Relaxed surfaces of Ti7N6Au2 (P-3m1)

Miller indices refer to the conventional cell with roughly a = 3.0 Å, c = 21.0 Å. A slab's termination, or an adsorbate's site, needn't be the most stable one. Unless it was free, the lattice is the bulk crystal's, which may come from another functional.

A (0001) slab (2 Au, 6 N and 7 Ti atoms), relaxed in PBEsol:
15
Lattice="2.9783 0 0 -1.4891 2.5792 0 0 0 33.4424" pbc="T T F"
Au 1.489 0.86 7.373
Ti 0 0 9.529
N 0 1.719 10.629
Ti 1.489 0.86 11.852
N 0 0 13.085
Ti 0 1.719 14.306
N 1.489 0.86 15.503
Ti 0 0 16.721
N 0 1.719 17.94
Ti 1.489 0.86 19.136
N 0 0 20.358
Ti 0 1.719 21.59
N 1.489 0.86 22.813
Ti 0 0 23.914
Au 0 1.719 26.07

A (0001) slab with Au2 beyond the crystal's formula (4 Au, 6 N and 7 Ti atoms), relaxed in PBEsol:
17
Lattice="2.9783 0 0 -1.4891 2.5792 0 0 0 38.1822" pbc="T T F"
Au 0 1.719 7.447
Au 1.489 0.86 9.755
Ti 0 0 11.905
N 0 1.719 13.003
Ti 1.489 0.86 14.222
N 0 0 15.457
Ti 0 1.719 16.677
N 1.489 0.86 17.872
Ti 0 0 19.091
N 0 1.719 20.31
Ti 1.489 0.86 21.505
N 0 0 22.726
Ti 0 1.719 23.96
N 1.489 0.86 25.179
Ti 0 0 26.278
Au 0 1.719 28.427
Au 1.489 0.86 30.735

A (0001) slab with Au2 beyond the crystal's formula (6 Au, 12 N and 14 Ti atoms), relaxed in PBEsol:
32
Lattice="2.9783 0 0 0 5.1585 0 0 0 38.1822" pbc="T T F"
Au 1.489 4.314 7.58
Au 0 3.393 9.748
Au 1.489 0.848 9.754
Ti 0 0 11.908
Ti 1.489 2.576 11.895
N 0 1.711 13
N 1.489 4.3 12.999
Ti 1.489 0.858 14.225
Ti 0 3.435 14.218
N 1.489 2.577 15.455
N 0 5.157 15.455
Ti 0 1.718 16.678
Ti 1.489 4.297 16.674
N 1.489 0.858 17.872
N 0 3.438 17.873
Ti 0 0 19.091
Ti 1.489 2.579 19.091
N 0 1.72 20.31
N 1.489 4.3 20.31
Ti 1.489 0.861 21.508
Ti 0 3.44 21.504
N 0 0.001 22.727
N 1.489 2.581 22.727
Ti 0 1.723 23.964
Ti 1.489 4.3 23.957
N 1.489 0.859 25.183
N 0 3.447 25.182
Ti 0 0 26.274
Ti 1.489 2.582 26.287
Au 0 1.766 28.434
Au 1.489 4.31 28.428
Au 1.489 0.844 30.602
